Relaxed surfaces of Tl2HgSiSe4 (I-42m)

Miller indices refer to the conventional cell with roughly a = 8.2 Å, c = 6.9 Å. A slab's termination, or an adsorbate's site, needn't be the most stable one. Unless it was free, the lattice is the bulk crystal's, which may come from another functional.

A (110) slab (3 Hg, 12 Se, 3 Si and 6 Tl atoms), relaxed in r2SCAN+rVV10:
24
Lattice="6.5666 0 0 -3.1033 5.787 0 0 0 31.304" pbc="T T F"
Tl -0.477 4.601 7.588
Se 0.563 1.187 8.138
Hg 1.875 2.732 9.873
Se 4.335 3.698 9.94
Si 6.494 0.024 10.005
Se 1.134 5.452 10.106
Se 0.698 1.211 11.814
Tl -0.708 4.319 12.812
Tl 4.156 1.428 12.861
Se 2.411 4.072 13.815
Se 2.577 0.751 15.652
Se -0.581 2.613 15.652
Si 1.702 2.881 15.652
Hg 3.465 5.749 15.652
Se 2.411 4.072 17.489
Tl 4.156 1.428 18.443
Tl -0.708 4.319 18.492
Se 0.698 1.211 19.49
Se 1.134 5.452 21.198
Si 6.494 0.024 21.299
Hg 1.875 2.732 21.431
Se 4.335 3.698 21.364
Se 0.563 1.187 23.166
Tl -0.477 4.601 23.716

A (110) slab (4 Hg, 16 Se, 4 Si and 8 Tl atoms), relaxed in r2SCAN+rVV10 with the first 12 atoms held:
32
Lattice="6.5666 0 0 -3.1033 5.787 0 0 0 36.9386" pbc="T T F"
Hg 0 0 15.652
Se 2.592 0.759 15.652
Se -0.556 2.643 15.652
Si 1.732 2.894 15.652
Se 2.445 4.086 17.486
Tl 4.149 1.447 18.469
Tl -0.686 4.34 18.469
Se 0.714 1.192 19.453
Si 0 0 21.287
Hg 1.732 2.894 21.287
Se 4.324 3.653 21.287
Se 1.176 5.537 21.287
Tl -0.464 4.607 7.589
Se 0.575 1.196 8.137
Hg 1.891 2.739 9.869
Se 4.346 3.709 9.941
Si 6.505 0.034 10.005
Se 1.145 5.462 10.105
Se 0.709 1.223 11.814
Tl -0.69 4.33 12.811
Tl 4.165 1.44 12.863
Se 2.437 4.088 13.814
Se 0.705 1.194 23.125
Tl 4.145 1.436 24.127
Tl -0.669 4.333 24.076
Se 2.441 4.116 25.124
Se -0.587 2.568 26.833
Si 1.67 2.928 26.934
Se 2.614 0.816 26.997
Hg -2.944 5.632 27.07
Se 2.307 4.089 28.802
Tl 4.371 1.713 29.35
